Relaxed surfaces of GeBeN2 (Pmc21)

Miller indices refer to the conventional cell with roughly a = 3.0 Å, b = 5.1 Å, c = 9.6 Å. A slab's termination, or an adsorbate's site, needn't be the most stable one. Unless it was free, the lattice is the bulk crystal's, which may come from another functional.

A (010) slab (12 Be, 12 Ge and 24 N atoms), relaxed in r2SCAN with the first 19 atoms held:
48
Lattice="2.9801 0 0 0 9.6687 0 0 0 28.3295" pbc="T T F"
N 0 0.561 11.173
Ge 0 2.419 11.179
N 1.49 5.468 12.05
Be 1.49 7.245 12.107
N 0 7.798 12.923
Ge 0 9.663 12.942
N 0 2.964 12.969
Ge 0 4.829 12.95
N 1.49 0.634 13.842
Be 1.49 2.411 13.785
N 0 5.396 14.719
Ge 0 7.253 14.713
N 1.49 3.078 15.402
Be 1.49 0.004 15.491
Be 1.49 4.839 15.501
N 1.49 7.913 15.59
N 0 0.561 16.273
Ge 0 2.419 16.279
N 1.49 5.468 17.15
N 1.49 5.558 7.054
Be 1.49 7.14 7.232
Ge 0 4.724 7.715
N 0 7.909 7.708
Ge 0 0.138 7.909
N 0 2.893 7.975
Be 1.49 2.466 8.648
N 1.49 0.67 8.797
N 0 5.369 9.591
Ge 0 7.2 9.591
N 1.49 3.079 10.336
Be 1.49 4.837 10.363
N 1.49 7.911 10.445
Be 1.49 9.645 10.442
Be 1.49 7.28 17.254
Ge 0 4.868 18.035
N 0 3.011 18.077
N 0 7.786 18.094
Ge 0 9.667 18.073
Be 1.49 2.368 18.717
N 1.49 0.74 18.819
N 0 5.336 19.873
Ge 0 7.285 19.956
Be 1.49 4.666 20.361
N 1.49 3.038 20.71
N 1.49 7.811 20.821
Ge 0 2.051 21.139
Be 1.49 9.349 21.413
N 0 0.415 21.663

A (130) slab (28 Be, 28 Ge and 56 N atoms), relaxed in r2SCAN:
112
Lattice="9.6687 0 0 0 10.2927 0 0 0 22.9227" pbc="T T F"
N 6.511 0.054 6.947
N 6.739 5.152 7.012
N 1.806 5.257 7.04
N 9.071 8.724 7.03
N 4.253 1.72 7.126
N 8.94 3.394 7.067
N 4.111 6.841 7.059
N 1.727 10.237 7.068
Be 4.892 0.251 7.22
Be 7.356 3.663 7.243
Ge 0.035 4.945 7.19
Ge 5.019 5.289 7.208
Ge 7.321 8.784 7.192
Be 0.158 10.213 7.225
Ge 2.535 1.477 7.297
Be 2.502 6.728 7.278
N 9.099 0.932 8.418
Ge 7.248 0.968 8.4
Be 4.809 2.626 8.429
Be 9.661 2.592 8.417
N 6.577 2.676 8.411
Be 7.248 6.038 8.443
Be 2.414 9.449 8.404
N 4.19 9.516 8.439
Ge 2.415 4.291 8.52
N 4.259 4.282 8.55
N 8.996 6.032 8.512
Ge 0.004 7.74 8.473
N 6.662 7.706 8.5
N 1.862 7.765 8.473
Ge 4.795 7.78 8.484
N 1.728 2.588 8.554
Ge 7.242 3.52 9.936
N 9.097 3.522 9.923
N 6.578 5.253 9.905
Ge 0.002 0.057 9.977
N 1.863 0.073 9.965
Ge 4.831 0.072 9.988
N 6.703 0.058 9.985
Be 2.413 1.779 10.009
N 4.187 1.807 9.954
Be 4.826 5.221 10.014
Be 9.665 5.186 10.002
N 9.034 8.6 10.016
Be 7.267 8.666 10.01
N 1.755 5.151 10.06
Ge 2.409 6.88 10.055
N 4.266 6.905 10.056
N 1.857 2.667 11.438
N 4.189 4.395 11.425
Ge 7.241 6.105 11.407
N 9.102 6.113 11.397
N 6.584 7.843 11.375
Be 7.248 0.942 11.451
N 9.023 0.905 11.497
Ge 4.826 2.648 11.468
N 6.692 2.633 11.484
Ge 9.661 2.651 11.455
Be 2.414 4.358 11.471
N 1.75 7.75 11.548
Be 4.821 7.801 11.468
Be 9.655 7.792 11.455
Ge 2.407 9.487 11.516
N 4.268 9.479 11.526
Be 4.83 0.113 12.921
N 6.589 0.149 12.862
Be 9.66 0.079 12.908
Be 7.248 3.521 12.914
N 1.868 5.242 12.937
Ge 4.836 5.242 12.945
Ge 9.665 5.228 12.935
Be 2.432 6.926 12.913
N 4.2 6.993 12.906
Ge 7.243 8.713 12.868
N 9.1 8.687 12.866
N 1.744 0.046 13.018
Ge 2.407 1.78 12.986
N 4.263 1.778 13
N 9.021 3.493 12.969
N 6.697 5.226 12.958
Ge 7.249 1.009 14.403
N 9.093 1.018 14.373
N 6.563 2.712 14.368
N 6.697 7.828 14.449
Ge 9.629 7.812 14.439
N 1.828 7.887 14.423
Ge 4.839 7.852 14.45
N 4.161 9.56 14.411
N 1.743 2.623 14.511
Be 4.827 2.708 14.506
Be 9.644 2.673 14.494
Ge 2.414 4.331 14.523
N 4.264 4.367 14.504
Be 7.248 6.143 14.519
N 9.024 6.077 14.483
Be 2.414 9.555 14.48
Ge 7.369 3.823 15.626
Be 7.336 8.864 15.645
Ge 0.184 0.011 15.715
Ge 4.869 0.354 15.733
Be 2.522 1.637 15.679
Be 0.057 5.049 15.703
Be 4.992 5.38 15.697
Ge 2.487 6.809 15.731
N 9.087 3.58 15.797
N 6.64 0.043 15.882
N 1.904 0.148 15.911
N 4.105 1.906 15.855
N 6.561 5.355 15.855
N 4.237 6.869 15.893
N 8.945 8.752 15.864
N 1.677 5.246 15.976

A (110) slab (16 Be, 16 Ge and 32 N atoms), relaxed in r2SCAN:
64
Lattice="5.9069 0 0 0 9.6687 0 0 0 23.4079" pbc="T T F"
N 0.036 8.936 7.008
N 2.87 9.066 6.977
Ge 2.882 7.343 7.068
Be 5.881 7.379 7.115
N 4.452 6.435 7.176
Be 1.392 0.175 7.316
Ge 4.479 0.051 7.66
N 1.365 6.529 7.718
N 1.559 1.729 7.802
N 4.378 1.867 7.886
Ge 4.416 4.797 7.918
Be 1.432 4.902 8.096
Be 2.889 2.326 8.525
Ge 0.096 2.287 8.601
N 0.041 4.236 8.649
N 2.854 4.223 8.618
Ge 1.351 7.311 9.569
N 4.4 9.042 9.576
N 1.326 9.075 9.717
Be 4.353 7.42 9.897
Ge 2.88 0.034 10.384
Be 5.829 0.013 10.407
N 2.852 1.884 10.432
Ge 2.909 4.83 10.445
Be 5.845 4.837 10.442
N 5.741 6.589 10.357
N 2.923 6.69 10.377
N 0.035 1.765 10.457
Be 1.416 2.444 11.207
Ge 4.42 2.404 11.237
N 1.352 4.225 11.211
N 4.456 4.265 11.247
Ge 5.783 7.238 12.171
Be 2.88 7.278 12.201
N 2.945 9.059 12.197
N 5.748 9.099 12.161
Be 4.358 0.003 12.966
N 1.374 1.856 13.031
Be 4.374 4.847 13.001
Ge 1.416 4.868 13.024
N 4.262 6.599 12.951
N 1.444 6.719 12.976
Ge 1.388 9.665 12.963
N 4.462 1.754 13.051
Be 5.851 2.586 13.511
N 2.971 4.241 13.691
Ge 2.946 2.477 13.839
N 5.803 4.208 13.832
Ge 4.2 7.121 14.807
N 1.442 9.057 14.79
N 4.256 9.07 14.759
Be 1.408 7.16 14.883
Be 2.864 0.067 15.312
N 5.826 6.701 15.522
Ge 5.788 9.631 15.49
N 2.737 6.564 15.606
N 2.931 1.695 15.69
Ge 5.725 4.885 15.748
Be 2.905 5.01 16.092
N 5.751 1.601 16.232
Ge 1.414 2.508 16.34
Be 4.322 2.545 16.293
N 4.26 4.102 16.4
N 1.427 4.232 16.431

A (011) slab (12 Be, 12 Ge and 24 N atoms), relaxed in r2SCAN with the first 22 atoms held:
48
Lattice="2.9801 0 0 0 10.9313 0 0 0 28.2831" pbc="T T F"
Ge 0 4.752 11.458
Be 1.49 10.231 11.461
Be 1.49 2.224 11.848
N 1.49 5.738 11.955
N 1.49 8.628 12.195
N 0 3.094 12.311
N 1.49 0.626 12.626
Ge 0 8.454 13.279
Ge 0 0.48 13.721
Be 1.49 5.95 13.708
Ge 0 3.447 14.148
N 0 6.808 14.14
N 1.49 4.439 14.616
N 0 9.771 14.607
N 0 1.807 15.02
Be 1.49 9.662 15.587
Be 1.49 1.679 15.972
Ge 0 7.132 15.969
Be 1.49 4.603 16.359
N 1.49 8.117 16.466
N 1.49 0.076 16.706
N 0 5.473 16.822
Be 1.49 7.756 7.412
N 1.49 6.235 7.652
N 1.49 9.106 8.105
Ge 0 6.052 8.738
Ge 0 9.06 9.22
Ge 0 1.067 9.434
Be 1.49 3.557 9.511
N 0 4.389 9.578
N 1.49 2.064 10.101
N 0 7.363 10.091
N 0 10.373 10.493
Be 1.49 7.29 11.073
N 1.49 2.992 17.114
Ge 0 10.791 17.79
Ge 0 2.881 18.236
Be 1.49 8.345 18.23
N 0 9.167 18.64
Ge 0 5.784 18.696
N 0 1.233 19.12
N 1.49 6.797 19.126
N 0 4.167 19.529
Be 1.49 0.878 19.918
Ge 0 9.534 20.569
Be 1.49 7.281 20.769
N 1.49 10.521 20.854
N 0 7.789 21.168

A (100) slab (32 Be, 32 Ge and 64 N atoms), relaxed in r2SCAN:
128
Lattice="9.6687 0 0 0 10.2002 0 0 0 25.8204" pbc="T T F"
Be 2.506 6.134 7.023
N 4.102 6.07 7.01
N 1.648 7.487 6.984
N 6.482 7.813 6.984
Be 7.341 9.166 7.023
N 8.936 9.23 7.01
Be 4.917 7.465 7.136
Be 0.083 7.835 7.136
N 6.444 0.336 7.763
N 1.609 4.764 7.763
Ge 0.017 0.027 8.258
Ge 4.851 5.073 8.258
Ge 7.18 6.839 8.293
Ge 2.346 8.461 8.293
N 9.057 6.825 8.377
N 4.223 8.475 8.377
N 1.84 0.023 8.516
Ge 7.299 1.757 8.474
N 9.052 1.757 8.534
Ge 2.465 3.343 8.474
N 4.218 3.343 8.534
N 6.675 5.078 8.516
Ge 0.02 5.161 8.48
Ge 4.854 10.14 8.48
Be 2.393 0.808 9.886
N 4.223 0.896 9.906
N 1.739 2.46 9.908
Be 4.821 2.548 9.917
N 6.573 2.64 9.908
Be 9.656 2.552 9.917
N 9.057 4.204 9.906
Be 7.227 4.293 9.886
N 4.214 5.998 9.945
N 1.776 7.556 9.94
N 6.611 7.745 9.94
N 9.049 9.302 9.945
Be 4.857 7.624 9.952
Be 0.023 7.676 9.952
Be 2.584 6.126 10.218
Be 7.418 9.174 10.218
Ge 0.03 0.017 11.396
N 1.892 0.054 11.443
Ge 7.279 1.771 11.413
N 9.126 1.788 11.436
Ge 2.445 3.329 11.413
N 4.292 3.312 11.436
N 6.726 5.046 11.443
Ge 0.021 5.114 11.423
N 1.891 5.124 11.399
Ge 4.865 5.083 11.396
Ge 7.255 6.829 11.408
N 9.118 6.867 11.417
N 4.284 8.433 11.417
Ge 2.421 8.471 11.408
Ge 4.856 10.186 11.423
N 6.726 10.176 11.399
Be 2.453 0.857 12.887
N 4.227 0.888 12.906
N 1.777 2.472 12.906
Be 4.847 2.539 12.913
Be 0.013 2.561 12.913
N 6.611 2.628 12.906
Be 7.288 4.243 12.887
N 9.062 4.212 12.906
Be 2.453 5.958 12.933
N 4.227 5.989 12.914
N 1.777 7.572 12.915
Be 4.847 7.639 12.908
Be 0.013 7.661 12.908
N 6.611 7.728 12.915
Be 7.288 9.343 12.933
N 9.062 9.312 12.914
Ge 0.021 0.014 14.397
N 1.891 0.024 14.421
Ge 7.255 1.729 14.412
N 9.118 1.767 14.403
N 4.284 3.333 14.403
Ge 2.421 3.371 14.412
Ge 0.03 5.117 14.425
Ge 4.856 5.086 14.397
N 6.726 5.076 14.421
N 1.892 5.154 14.378
Ge 7.279 6.871 14.407
N 9.126 6.888 14.385
Ge 2.445 8.429 14.407
N 4.292 8.412 14.385
N 6.726 10.146 14.378
Ge 4.865 10.183 14.425
Be 2.584 1.026 15.603
Be 7.418 4.074 15.603
N 4.214 0.898 15.875
N 1.776 2.455 15.88
Be 4.857 2.524 15.869
Be 0.023 2.576 15.869
N 6.611 2.645 15.88
N 9.049 4.202 15.875
Be 2.393 5.908 15.935
N 4.223 5.996 15.914
N 1.739 7.561 15.912
Be 4.821 7.648 15.904
N 6.573 7.74 15.912
Be 9.656 7.652 15.904
N 9.057 9.304 15.914
Be 7.227 9.393 15.935
Ge 0.02 0.061 17.341
Ge 4.854 5.039 17.341
N 1.84 5.123 17.304
Ge 7.299 6.857 17.347
N 9.052 6.857 17.287
Ge 2.465 8.444 17.347
N 4.218 8.444 17.287
N 6.675 10.178 17.304
N 9.057 1.725 17.443
N 4.223 3.375 17.443
Ge 7.18 1.739 17.527
Ge 2.346 3.361 17.527
Ge 0.017 5.127 17.562
Ge 4.851 10.173 17.562
N 6.444 5.436 18.058
N 1.609 9.864 18.058
Be 4.917 2.365 18.684
Be 0.083 2.735 18.684
Be 2.506 1.034 18.797
N 4.102 0.97 18.81
N 1.648 2.387 18.836
N 6.482 2.713 18.836
Be 7.341 4.066 18.797
N 8.936 4.13 18.81
